Relaxed structures from a DFT study of Cd on Si's site in Si3N4 (P63/m)

They can include metastable forms and reference structures, such as a clean host or a free molecule. Learned potentials proposed many of the starting structures, and made any amorphous part.

A periodic cell (CdN96Si71, net moment 2 μB), relaxed in HSE06:
168
Lattice="0 -13.173 0 11.4082 -6.5865 0 -3.8027 6.5865 11.6245" pbc="T T T"
N 8.643 -15.383 0.719
Si 5.541 -14.67 0.722
Si 10.028 -14.344 0.717
Cd 2.468 -14.209 0.727
N 5.208 -12.972 0.725
N 1.402 -11.166 0.729
N 8.985 -11.204 0.72
Si -0.191 -10.502 0.728
Si 7.393 -10.505 0.724
N 0.003 -8.781 0.726
N 7.619 -8.796 0.73
N 4.829 -8.715 0.736
Si 1.592 -8.109 0.732
Si 9.205 -8.12 0.728
Si 6.253 -7.744 0.739
N 1.398 -6.381 0.729
N 9.05 -6.393 0.728
N 5.211 -4.79 0.734
Si 3.66 -4.078 0.73
N 0.847 -2.422 0.728
N 4.066 -2.4 0.723
N 10.408 -17.584 2.19
Si 7.853 -15.876 2.181
N 6.297 -15.117 2.196
N 9.97 -13.393 2.16
Si 5.163 -12.003 2.183
Si 9.793 -11.679 2.176
Si 2.21 -11.563 2.241
N 6.588 -11.002 2.174
N 3.821 -10.926 2.177
Si 4.027 -9.225 2.184
N 10.016 -8.557 2.205
N 2.434 -8.536 2.184
N 6.255 -6.822 2.208
Si 1.382 -5.452 2.19
Si 9.017 -5.444 2.185
Si 6.052 -5.114 2.198
N -0.015 -4.437 2.225
N 2.796 -4.439 2.176
N 7.627 -4.411 2.179
Si 0.147 -2.729 2.259
N 2.36 -13.194 2.481
N 8.642 -15.373 3.631
Si 5.402 -14.676 3.623
Si 10.017 -14.322 3.617
N 5.228 -12.957 3.633
N 8.974 -11.21 3.623
Si 7.391 -10.507 3.631
N -0.011 -8.754 3.63
N 4.823 -8.746 3.645
Si 1.591 -8.113 3.642
N 1.416 -6.386 3.642
N 9.027 -6.381 3.645
N 5.186 -4.622 3.623
Si 3.601 -3.908 3.624
N 3.801 -2.182 3.568
N 1.387 -11.06 3.696
Si -0.219 -10.465 3.654
N 7.612 -8.795 3.657
Si 9.191 -8.103 3.66
Si 6.239 -7.755 3.656
N 1.019 -2.206 3.662
Si 2.394 -1.12 3.7
Si 5.182 -12.014 5.086
Si 2.203 -11.643 5.107
N 3.802 -10.978 5.094
N 6.582 -10.992 5.084
Si 4.011 -9.262 5.088
N 2.433 -8.545 5.095
N -1.424 -6.787 5.054
N 6.202 -6.792 5.096
Si 1.384 -5.43 5.087
Si 8.989 -5.427 5.094
Si -1.597 -5.065 5.078
Si 6.012 -5.07 5.086
N -0.003 -4.397 5.097
N 2.788 -4.404 5.075
N 7.6 -4.397 5.079
Si 0.212 -2.682 5.118
Si 7.811 -2.685 5.072
N -1.372 -1.971 5.104
N 6.226 -1.973 5.073
N -1.025 2.187 5.101
N 2.368 -0.201 5.169
N 8.622 -15.361 6.513
N 5.218 -12.967 6.536
N 8.977 -11.188 6.519
Si 7.394 -10.491 6.533
N -0.003 -8.776 6.544
N 4.82 -8.762 6.539
N 7.605 -8.774 6.549
Si 1.591 -8.102 6.541
Si -1.392 -7.742 6.493
Si 6.222 -7.741 6.544
N 1.414 -6.377 6.538
N 9.021 -6.376 6.545
N 5.173 -4.613 6.533
Si 3.589 -3.908 6.534
N 3.8 -2.193 6.526
Si 5.392 -1.518 6.525
N 1.372 -11.193 6.568
Si -0.21 -10.493 6.552
Si 9.199 -8.103 6.552
N 1.022 -2.191 6.568
Si 2.413 -1.156 6.582
N -1.437 -6.789 7.908
Si 5.186 -12.015 7.986
N 3.8 -10.981 7.994
N 6.579 -10.986 7.983
Si 4.012 -9.267 7.985
N 2.425 -8.556 7.994
N 6.183 -6.786 7.989
Si 1.378 -5.429 7.989
Si -1.603 -5.058 7.978
Si 6.01 -5.065 7.983
N -0.003 -4.395 7.998
N 2.781 -4.409 7.984
N 7.602 -4.396 7.977
Si 0.207 -2.681 8.012
Si 7.815 -2.681 7.963
N -1.367 -1.957 7.998
N 6.229 -1.976 7.974
N 2.401 -0.205 8.023
Si -2.418 1.158 7.995
Si 2.21 1.518 8.007
N -1.016 2.187 8.01
Si 7.386 -10.463 9.428
N 4.84 -8.783 9.428
N 7.594 -8.752 9.449
Si 1.602 -8.089 9.446
Si -1.408 -7.706 9.378
Si 6.216 -7.734 9.435
N 1.427 -6.371 9.442
N 5.171 -4.626 9.438
N -2.417 -4.474 9.389
Si 3.588 -3.923 9.439
N 3.808 -2.211 9.426
Si -2.211 -1.525 9.447
Si 5.386 -1.517 9.419
N -2.388 0.202 9.441
N 5.225 0.204 9.435
N -2.786 4.382 9.417
N -0.001 -8.768 9.507
N 1.022 -2.164 9.454
Si 2.435 -1.171 9.452
N 1.385 1.967 9.47
Si -0.2 2.679 9.461
N -1.441 -6.608 10.597
Si -1.593 -4.978 10.842
Si 7.752 -2.729 10.821
Si 5.215 -12.03 10.895
N 3.825 -10.997 10.896
N 6.605 -10.997 10.892
Si 4.052 -9.289 10.881
N 2.497 -8.528 10.872
N 6.167 -6.806 10.896
Si 1.36 -5.417 10.892
Si 5.991 -5.093 10.888
N 2.786 -4.417 10.897
N 7.59 -4.437 10.85
N 0.018 -4.34 10.911
Si 0.224 -2.64 10.913
N 6.212 -1.972 10.874
N -1.369 -1.949 10.905
N 2.453 -0.235 10.896
Si -2.421 1.135 10.892
Si 2.25 1.474 10.894
N -1.007 2.148 10.908

A periodic cell (CdN96Si71, charge +1, net moment 1 μB), relaxed in HSE06:
168
Lattice="0 -13.173 0 11.4082 -6.5865 0 -3.8027 6.5865 11.6245" pbc="T T T"
N 3.717 -2.238 0.152
Si 5.512 -14.639 0.69
Si 10.055 -14.332 0.743
N 5.163 -12.951 0.733
N 8.969 -11.214 0.734
Si -0.233 -10.489 0.745
Si 7.399 -10.491 0.744
N 0.013 -8.789 0.723
N 7.596 -8.779 0.735
N 4.823 -8.746 0.714
Si 1.588 -8.121 0.714
Si 9.184 -8.111 0.74
Si 6.225 -7.731 0.72
N 1.329 -6.413 0.745
N 9.031 -6.39 0.739
N 5.191 -4.612 0.728
Si 3.578 -4.055 0.688
N 0.982 -2.195 0.716
Si 2.304 -1.113 0.688
N 8.729 -15.421 0.769
N 1.363 -11.166 0.755
N 2.406 -13.399 2.15
N 2.439 -8.553 2.144
N 10.391 -17.59 2.201
Si 7.824 -15.848 2.174
N 6.206 -15.137 2.189
N 10.004 -13.378 2.194
Si 5.178 -12.01 2.203
Si 9.806 -11.661 2.188
Si 2.213 -11.643 2.181
N 3.801 -10.974 2.182
N 6.587 -11.003 2.187
Si 4.02 -9.254 2.166
N 10.023 -8.557 2.189
N 6.206 -6.788 2.172
Si 1.348 -5.431 2.162
Si 8.989 -5.431 2.189
Si 6.028 -5.069 2.185
N -0.015 -4.385 2.171
N 2.775 -4.396 2.153
N 7.606 -4.389 2.182
Si 0.186 -2.678 2.188
N 3.801 -2.196 3.515
N 8.611 -15.333 3.638
Si 5.393 -14.68 3.635
Si 10.028 -14.331 3.646
N 5.2 -12.963 3.645
N 1.372 -11.225 3.634
N 8.981 -11.215 3.644
Si -0.205 -10.497 3.647
Si 7.399 -10.502 3.643
N 0.006 -8.78 3.637
N 4.841 -8.769 3.604
N 7.613 -8.786 3.634
Si 1.597 -8.095 3.579
Si 9.196 -8.098 3.643
Si 6.235 -7.745 3.622
N 1.407 -6.368 3.603
N 9.021 -6.373 3.646
N 5.178 -4.621 3.625
Si 3.601 -3.916 3.608
N 1.017 -2.177 3.622
Si 2.415 -1.162 3.619
N 2.451 -8.537 4.985
Si 5.187 -12.011 5.099
Si 2.215 -11.658 5.086
N 3.801 -10.977 5.086
N 6.601 -11.01 5.09
Si 4.032 -9.26 5.06
N -1.389 -6.807 5.114
N 6.222 -6.789 5.071
Si 1.381 -5.42 5.05
Si 8.997 -5.413 5.092
Si -1.588 -5.081 5.095
Si 6.025 -5.069 5.078
N -0.002 -4.384 5.071
N 2.784 -4.393 5.054
N 7.61 -4.381 5.087
Si 0.211 -2.671 5.081
Si 7.812 -2.665 5.086
N -1.361 -1.954 5.086
N 6.217 -1.978 5.081
N 2.404 -0.213 5.068
N -1.012 2.203 5.114
Si 1.651 -8.094 6.448
N 8.619 -15.338 6.549
N 5.225 -12.976 6.538
N 1.369 -11.234 6.542
Si 7.405 -10.499 6.542
N 4.95 -8.845 6.467
N 7.654 -8.784 6.539
Si 9.223 -8.084 6.537
Si 6.269 -7.753 6.514
N 1.404 -6.36 6.499
N 9.042 -6.355 6.549
N 5.178 -4.622 6.523
Si 3.606 -3.904 6.505
N 1.02 -2.17 6.531
N 3.795 -2.189 6.497
Si 5.384 -1.52 6.528
Si 2.418 -1.147 6.531
N 8.979 -11.248 6.554
Si -0.188 -10.49 6.571
N 0.036 -8.775 6.622
Si -1.366 -7.757 6.571
N 2.617 -8.631 7.662
Si 4.108 -9.31 7.918
Si 1.38 -5.351 7.904
N -0.024 -4.366 7.947
Si 5.211 -12.048 8
N 3.839 -11.02 8.002
N 6.602 -11.012 7.994
N 6.196 -6.803 7.973
Si -1.594 -5.085 8.008
Si 5.998 -5.083 7.982
N 2.798 -4.39 7.959
N 7.586 -4.388 7.989
Si 7.776 -2.676 7.976
Si 0.206 -2.647 7.982
N 6.195 -1.992 7.98
N -1.361 -1.942 7.989
N 2.388 -0.2 7.989
Si -2.442 1.172 8.001
Si 2.236 1.534 7.987
N -1.373 -6.841 8.07
N -1.027 2.236 8.054
Cd 1.606 -8.233 9.348
Si 7.386 -10.492 9.445
N 4.864 -8.812 9.42
N 7.606 -8.786 9.442
Si 6.223 -7.752 9.432
N 1.264 -6.12 9.434
N -2.422 -4.585 9.441
N 5.154 -4.637 9.438
Si 3.582 -3.908 9.436
N 1.021 -2.175 9.437
N 3.789 -2.197 9.436
Si -2.224 -1.523 9.426
Si 5.383 -1.539 9.443
Si 2.421 -1.147 9.437
N -2.451 0.191 9.422
N -2.878 4.419 9.446
N 5.249 0.178 9.451
N 1.383 2.01 9.454
Si -1.526 -7.721 9.559
Si -0.254 2.549 9.561
N -0.281 -8.893 10.228
Si 5.216 -12.049 10.901
N 3.849 -11.011 10.895
N 6.606 -11.015 10.904
Si 4.113 -9.298 10.921
N 6.185 -6.809 10.898
N -1.533 -6.71 10.927
Si 5.977 -5.092 10.897
Si -1.63 -4.989 10.919
N 2.791 -4.396 10.911
N 7.573 -4.418 10.896
N -0.036 -4.337 10.939
Si 7.754 -2.713 10.899
Si 0.202 -2.624 10.891
N 6.191 -2.001 10.908
N -1.378 -1.936 10.879
N 2.39 -0.195 10.889
Si -2.509 1.072 10.903
Si 2.257 1.536 10.899
N -1.023 1.927 10.941
Si 1.356 -5.331 10.952
N 2.634 -8.573 11.095

A periodic cell (CdN96Si71, charge -2), relaxed in HSE06:
168
Lattice="0 -13.173 0 11.4082 -6.5865 0 -3.8027 6.5865 11.6245" pbc="T T T"
Si 11.175 -17.111 0.662
N 8.599 -15.326 0.721
Si 5.41 -14.696 0.722
Si 10.015 -14.325 0.733
N 5.235 -12.974 0.715
N 1.389 -11.196 0.714
N 8.994 -11.162 0.705
Si 7.393 -10.51 0.719
N -0.014 -8.786 0.699
N 4.826 -8.761 0.719
N 7.586 -8.805 0.73
Si 9.172 -8.129 0.713
Si 6.224 -7.742 0.729
N 1.403 -6.373 0.749
N 8.889 -6.442 0.674
N 5.16 -4.628 0.73
Si 3.595 -3.894 0.734
N 1.018 -2.161 0.718
N 3.818 -2.19 0.703
Si 2.436 -1.155 0.711
Si 1.576 -8.112 0.751
N 10.186 -17.635 1.855
N 2.441 -13.395 2.149
N 9.913 -13.329 2.149
N 3.858 -10.974 2.111
Si 8.91 -5.455 2.123
Si 7.826 -15.869 2.182
N 6.232 -15.147 2.178
Si 5.206 -12.021 2.168
Si 2.258 -11.659 2.176
Si 9.818 -11.618 2.164
N 6.62 -11.021 2.177
Si 4.016 -9.264 2.175
N 2.455 -8.526 2.183
N 10.028 -8.536 2.174
N 6.17 -6.799 2.185
Si 1.399 -5.392 2.185
Si 5.969 -5.074 2.194
N 0.005 -4.364 2.175
N 7.535 -4.399 2.195
N 2.773 -4.343 2.175
Si 0.211 -2.645 2.179
N 8.622 -15.335 3.632
Si 5.402 -14.69 3.63
Si 10.012 -14.251 3.629
N 5.225 -12.965 3.626
N 1.61 -11.28 3.634
N 9.007 -11.154 3.626
Cd -0.323 -10.504 3.632
Si 7.412 -10.491 3.622
N 4.831 -8.782 3.634
N 7.605 -8.776 3.63
N 0.042 -8.446 3.628
Si 9.192 -8.076 3.634
Si 1.618 -8.018 3.635
Si 6.217 -7.747 3.636
N 8.972 -6.366 3.635
N 1.556 -6.275 3.639
N 5.117 -4.644 3.64
Si 3.569 -3.882 3.645
N 3.808 -2.178 3.638
N 1.015 -2.136 3.634
Si 2.434 -1.12 3.634
Si 5.207 -12.021 5.084
Si 2.259 -11.659 5.093
N 6.621 -11.022 5.066
Si 4.017 -9.263 5.094
N 2.455 -8.526 5.087
N 6.17 -6.799 5.088
N -1.493 -6.743 5.109
Si 8.908 -5.456 5.148
Si 1.4 -5.392 5.094
Si 5.967 -5.075 5.085
Si -1.589 -5.032 5.089
N 0.006 -4.364 5.087
N 7.533 -4.399 5.081
N 2.773 -4.343 5.116
Si 7.825 -2.696 5.082
Si 0.211 -2.646 5.088
N 6.23 -1.976 5.083
N -1.379 -1.948 5.094
N 2.441 -0.222 5.119
N 3.859 -10.974 5.152
N -1.221 2.122 5.409
N 8.598 -15.326 6.544
N 5.233 -12.975 6.534
N 8.999 -11.16 6.545
Si 7.397 -10.51 6.52
N 4.826 -8.759 6.549
N 7.587 -8.804 6.529
Si 1.578 -8.114 6.52
Si -1.392 -7.74 6.525
Si 6.225 -7.742 6.545
N 1.409 -6.374 6.53
N 1.019 -2.162 6.549
Si 5.407 -1.523 6.537
N 1.39 -11.196 6.555
Si -0.233 -10.526 6.602
N -0.013 -8.787 6.56
Si 9.173 -8.127 6.556
N 8.886 -6.441 6.598
N 5.155 -4.63 6.551
Si 3.592 -3.894 6.561
N 3.816 -2.191 6.576
Si 2.434 -1.154 6.557
Si 5.182 -12.024 7.983
N 3.808 -10.978 8.012
N 6.592 -11.016 7.958
Si 4.011 -9.261 7.991
N 2.425 -8.554 7.984
N -1.409 -6.788 7.986
N 6.181 -6.793 7.998
Si 1.381 -5.437 7.987
Si -1.58 -5.063 7.984
Si 6.017 -5.069 7.991
N 0.01 -4.39 7.985
N 2.779 -4.409 8.004
N 7.607 -4.391 7.998
Si 0.21 -2.673 7.996
Si 7.817 -2.676 7.99
N -1.376 -1.975 8.004
N 6.227 -1.983 7.996
N 2.397 -0.203 8.009
Si -2.42 1.145 8.008
Si 2.21 1.527 8.001
N -1.005 2.143 8.084
Si 7.404 -10.508 9.397
N 4.819 -8.761 9.444
N 7.603 -8.787 9.422
Si 1.59 -8.116 9.438
Si -1.377 -7.741 9.435
Si 6.223 -7.744 9.446
N 1.409 -6.388 9.438
N -2.412 -4.608 9.427
N 5.179 -4.614 9.441
N 1.015 -2.173 9.449
Si 5.389 -1.524 9.441
N 5.2 0.195 9.427
N -2.786 4.418 9.444
N -0.001 -8.787 9.455
Si 3.592 -3.915 9.45
N 3.797 -2.2 9.459
Si -2.216 -1.523 9.458
Si 2.418 -1.153 9.455
N -2.407 0.198 9.472
N 1.389 1.978 9.469
Si -0.203 2.666 9.489
N 6.603 -11.03 10.804
Si 5.189 -12.028 10.889
N 3.811 -10.978 10.908
Si 4.017 -9.263 10.899
N 2.429 -8.565 10.888
N -1.4 -6.79 10.883
N 6.19 -6.789 10.894
Si 1.377 -5.438 10.891
Si -1.594 -5.062 10.894
Si 6.019 -5.064 10.891
N 0.004 -4.392 10.875
N 2.786 -4.427 10.894
N 7.61 -4.388 10.897
Si 0.205 -2.674 10.903
Si 7.817 -2.672 10.895
N -1.379 -1.967 10.911
N 6.227 -1.979 10.891
N 2.38 -0.206 10.903
Si -2.422 1.15 10.916
Si 2.221 1.52 10.913
N -1.024 2.176 10.929

A periodic cell (CdN96Si71, net moment 2 μB), relaxed in HSE06:
168
Lattice="0 -13.173 0 11.4082 -6.5865 0 -3.8027 6.5865 11.6245" pbc="T T T"
Si 10.062 -14.337 0.744
N 1.369 -11.206 0.732
N 8.975 -11.213 0.735
Si -0.215 -10.495 0.732
N 0.031 -8.786 0.72
N 4.82 -8.753 0.714
N 7.592 -8.78 0.747
Si 1.603 -8.1 0.707
Si 9.179 -8.111 0.746
Si 6.22 -7.733 0.722
N 1.38 -6.383 0.721
N 9.029 -6.39 0.735
N 5.18 -4.636 0.723
Si 3.604 -3.926 0.713
N 1.011 -2.179 0.713
N 3.817 -2.2 0.658
Si 2.422 -1.164 0.714
N 8.743 -15.429 0.786
Si 5.44 -14.686 0.79
N 5.187 -12.951 0.752
Si 7.402 -10.494 0.751
N 2.441 -8.546 2.144
N 10.399 -17.593 2.185
Si 7.83 -15.845 2.197
N 2.399 -13.385 2.165
N 10.013 -13.378 2.191
Si 5.178 -12.015 2.208
Si 2.212 -11.655 2.177
Si 9.82 -11.656 2.184
N 3.8 -10.971 2.187
N 6.586 -10.999 2.194
Si 4.019 -9.257 2.169
N 10.032 -8.561 2.186
N 6.205 -6.79 2.174
Si 1.376 -5.421 2.162
Si 8.988 -5.428 2.178
Si 6.019 -5.067 2.177
N -0.001 -4.383 2.169
N 2.785 -4.404 2.163
N 7.607 -4.389 2.184
Si 0.21 -2.67 2.176
N 6.248 -15.122 2.259
Si 10.033 -14.331 3.642
N 1.377 -11.209 3.628
N 8.983 -11.21 3.635
Si -0.205 -10.5 3.631
Si 7.398 -10.501 3.642
N 0.008 -8.782 3.634
N 4.837 -8.766 3.609
N 7.614 -8.785 3.639
Si 1.598 -8.096 3.583
Si 9.2 -8.103 3.634
Si 6.233 -7.744 3.623
N 1.401 -6.372 3.603
N 9.016 -6.379 3.629
N 5.176 -4.621 3.626
Si 3.596 -3.91 3.616
N 1.025 -2.172 3.623
N 3.808 -2.194 3.616
Si 2.428 -1.153 3.624
N 8.635 -15.351 3.658
Si 5.399 -14.684 3.672
N 5.198 -12.962 3.658
N 2.445 -8.534 4.999
Si 5.181 -12.01 5.102
Si 2.217 -11.651 5.079
N 3.802 -10.972 5.089
N 6.596 -11.01 5.088
Si 4.028 -9.255 5.068
N -1.4 -6.799 5.1
N 6.211 -6.79 5.073
Si 1.378 -5.427 5.053
Si 8.983 -5.427 5.075
Si -1.589 -5.071 5.086
Si 6.017 -5.07 5.076
N -0.001 -4.385 5.067
N 2.781 -4.405 5.064
N 7.605 -4.387 5.085
Si 0.216 -2.672 5.073
Si 7.816 -2.672 5.097
N -1.362 -1.961 5.079
N 6.229 -1.976 5.113
N 2.398 -0.203 5.074
N -1.016 2.178 5.084
N 5.221 -12.975 6.544
N 1.376 -11.223 6.532
N 8.976 -11.205 6.531
Si -0.2 -10.515 6.536
Si 7.392 -10.495 6.537
N 4.941 -8.842 6.479
N 7.638 -8.787 6.539
Si 1.637 -8.1 6.468
Si 9.209 -8.102 6.525
Si 6.261 -7.751 6.518
N 1.386 -6.364 6.508
N 8.988 -6.386 6.518
N 5.171 -4.627 6.526
Si 3.6 -3.905 6.509
N 1.015 -2.165 6.528
N 3.788 -2.192 6.516
Si 5.375 -1.523 6.542
Si 2.416 -1.145 6.53
N 8.618 -15.355 6.56
N 0.014 -8.788 6.598
Si -1.381 -7.752 6.551
N 2.604 -8.621 7.687
Si 4.092 -9.303 7.932
Si 1.368 -5.348 7.911
N -0.031 -4.354 7.941
Si 5.208 -12.046 8.003
N 3.839 -11.018 8.002
N 6.603 -11.013 7.995
N -1.437 -6.788 7.998
N 6.189 -6.807 7.982
Si -1.607 -5.056 7.982
Si 5.989 -5.087 7.985
N 2.793 -4.393 7.964
N 7.579 -4.4 7.986
Si 7.758 -2.685 7.984
Si 0.201 -2.64 7.978
N 6.176 -2.006 7.986
N -1.371 -1.937 7.986
N 2.39 -0.203 7.987
Si -2.464 1.136 7.971
Si 2.235 1.531 7.982
N -1.028 2.103 7.962
Si 7.393 -10.496 9.446
N -0.307 -8.907 9.437
N 4.841 -8.803 9.444
N 7.606 -8.785 9.441
Cd 1.673 -8.204 9.442
Si 6.212 -7.756 9.443
Si -1.558 -7.717 9.444
N 1.284 -6.108 9.442
N -2.421 -4.606 9.444
N 5.151 -4.641 9.442
Si 3.578 -3.911 9.442
N 1.017 -2.178 9.434
N 3.785 -2.2 9.444
Si -2.224 -1.511 9.431
Si 2.418 -1.149 9.438
N -2.431 0.207 9.434
N 1.374 1.976 9.44
Si -0.263 2.537 9.436
N -2.95 4.469 9.448
Si 5.379 -1.543 9.454
N 5.25 0.176 9.45
Si 5.209 -12.047 10.898
N 3.839 -11.019 10.892
N 6.603 -11.012 10.899
N -1.438 -6.788 10.891
N 6.188 -6.807 10.904
Si -1.608 -5.056 10.905
Si 5.99 -5.086 10.899
N -0.032 -4.354 10.939
N 2.794 -4.394 10.92
N 7.579 -4.399 10.894
Si 7.758 -2.683 10.913
Si 0.201 -2.641 10.89
N 6.177 -2.005 10.922
N -1.372 -1.937 10.875
N 2.391 -0.204 10.889
Si -2.464 1.138 10.895
Si 2.236 1.531 10.898
N -1.028 2.106 10.911
Si 4.093 -9.304 10.956
Si 1.367 -5.348 10.974
N 2.605 -8.62 11.196

A periodic cell (CdN96Si71, charge -1, net moment 1 μB), relaxed in HSE06:
168
Lattice="0 -13.173 0 11.4082 -6.5865 0 -3.8027 6.5865 11.6245" pbc="T T T"
N 8.641 -15.387 0.72
Si 5.521 -14.669 0.723
Si 10.024 -14.345 0.717
Cd 2.39 -14.177 0.726
N 5.221 -12.966 0.726
N 1.409 -11.174 0.728
N 8.975 -11.216 0.721
Si -0.184 -10.508 0.728
Si 7.394 -10.505 0.724
N 0.002 -8.785 0.726
N 7.619 -8.795 0.73
N 4.827 -8.691 0.734
Si 1.588 -8.103 0.73
Si 9.22 -8.135 0.727
Si 6.263 -7.739 0.738
N 1.391 -6.381 0.728
N 9.051 -6.399 0.727
N 5.205 -4.773 0.732
Si 3.64 -4.061 0.728
N 0.854 -2.381 0.727
N 4.039 -2.38 0.724
N 10.409 -17.588 2.188
Si 7.848 -15.877 2.181
N 6.291 -15.12 2.194
N 9.961 -13.398 2.161
Si 5.16 -12.002 2.184
Si 9.797 -11.675 2.18
Si 2.23 -11.56 2.243
N 6.583 -10.995 2.176
N 3.833 -10.905 2.174
Si 4.03 -9.209 2.18
N 10.001 -8.588 2.209
N 2.431 -8.533 2.183
N 6.256 -6.816 2.207
Si 9.017 -5.45 2.182
Si 1.364 -5.444 2.189
Si 6.047 -5.108 2.194
N 2.8 -4.456 2.181
N -0.028 -4.447 2.248
N 7.627 -4.413 2.178
Si 0.178 -2.723 2.187
N 2.465 -13.167 2.502
N 8.639 -15.376 3.634
Si 5.402 -14.678 3.624
Si 10.014 -14.323 3.615
N 5.248 -12.956 3.637
N 8.962 -11.219 3.63
Si 7.387 -10.507 3.632
N -0.013 -8.756 3.629
N 4.819 -8.733 3.646
Si 1.589 -8.11 3.64
Si 9.193 -8.118 3.649
N 1.414 -6.388 3.643
N 9.027 -6.388 3.642
N 5.187 -4.623 3.625
Si 3.598 -3.913 3.621
N 1.019 -2.195 3.644
N 3.806 -2.189 3.574
N 1.386 -11.064 3.692
Si -0.218 -10.467 3.651
N 7.605 -8.795 3.665
Si 6.241 -7.751 3.656
Si 2.4 -1.12 3.688
Si 5.185 -12.016 5.088
Si 2.204 -11.652 5.1
N 3.803 -10.98 5.09
N 6.578 -10.987 5.09
Si 4.01 -9.263 5.086
N 2.431 -8.548 5.093
N -1.424 -6.789 5.055
N 6.203 -6.791 5.098
Si 1.38 -5.431 5.085
Si 8.989 -5.434 5.089
Si -1.596 -5.064 5.078
Si 6.012 -5.069 5.086
N -0.002 -4.396 5.104
N 2.788 -4.408 5.075
N 7.602 -4.401 5.077
Si 0.215 -2.678 5.095
Si 7.811 -2.688 5.078
N -1.374 -1.975 5.101
N 6.226 -1.977 5.076
N -1.024 2.182 5.098
N 2.367 -0.206 5.169
N 8.62 -15.364 6.52
N 5.221 -12.97 6.538
N 8.977 -11.193 6.523
Si -0.209 -10.496 6.549
Si 7.395 -10.492 6.536
N -0.004 -8.779 6.54
N 4.82 -8.763 6.538
Si 1.59 -8.104 6.54
Si 9.201 -8.106 6.547
Si -1.395 -7.746 6.494
Si 6.223 -7.742 6.546
N 1.415 -6.38 6.537
N 9.021 -6.379 6.542
N 5.173 -4.614 6.533
Si 3.588 -3.909 6.532
N 3.8 -2.194 6.525
Si 5.393 -1.522 6.53
N 1.374 -11.195 6.563
N 7.605 -8.776 6.552
N 1.019 -2.193 6.56
Si 2.41 -1.16 6.578
N -1.437 -6.795 7.906
Si 5.188 -12.021 7.99
N 3.803 -10.984 7.992
N 6.579 -10.988 7.986
Si 4.012 -9.269 7.985
N 2.426 -8.559 7.992
N 6.183 -6.787 7.99
Si 1.38 -5.431 7.989
Si -1.602 -5.067 7.983
Si 6.011 -5.062 7.986
N -0.003 -4.399 8.003
N 2.777 -4.405 7.98
N 7.603 -4.394 7.97
Si 0.206 -2.683 8.006
Si 7.82 -2.676 7.986
N -1.369 -1.961 7.996
N 6.227 -1.98 7.976
N 2.401 -0.205 8.018
Si -2.421 1.158 7.994
Si 2.211 1.517 8.003
N -1.014 2.181 8.005
Si 7.387 -10.465 9.431
N 4.837 -8.785 9.429
N 7.592 -8.754 9.449
Si 1.601 -8.091 9.447
Si -1.402 -7.707 9.387
Si 6.213 -7.733 9.439
N 1.446 -6.37 9.439
N 5.16 -4.634 9.434
N -2.419 -4.478 9.392
Si 3.584 -3.922 9.439
N 1.017 -2.153 9.447
N 3.801 -2.211 9.419
Si -2.213 -1.523 9.445
Si 5.389 -1.532 9.43
Si 2.436 -1.167 9.449
N -2.389 0.2 9.437
N 5.225 0.198 9.437
N -2.785 4.393 9.435
N 0.004 -8.775 9.499
N 1.387 1.966 9.465
Si -0.202 2.674 9.46
N -1.335 -6.581 10.573
Si -1.573 -4.974 10.838
N 7.577 -4.446 10.826
Si 5.214 -12.037 10.897
N 3.825 -10.999 10.895
N 6.605 -11 10.893
Si 4.047 -9.289 10.883
N 2.49 -8.533 10.876
N 6.159 -6.811 10.897
Si 1.356 -5.416 10.892
Si 5.994 -5.088 10.886
N 2.781 -4.41 10.896
N 0.029 -4.32 10.915
Si 7.783 -2.722 10.892
Si 0.226 -2.624 10.911
N 6.198 -2.002 10.869
N -1.372 -1.946 10.903
N 2.454 -0.23 10.894
Si -2.439 1.143 10.891
Si 2.245 1.479 10.895
N -1.003 2.131 10.9
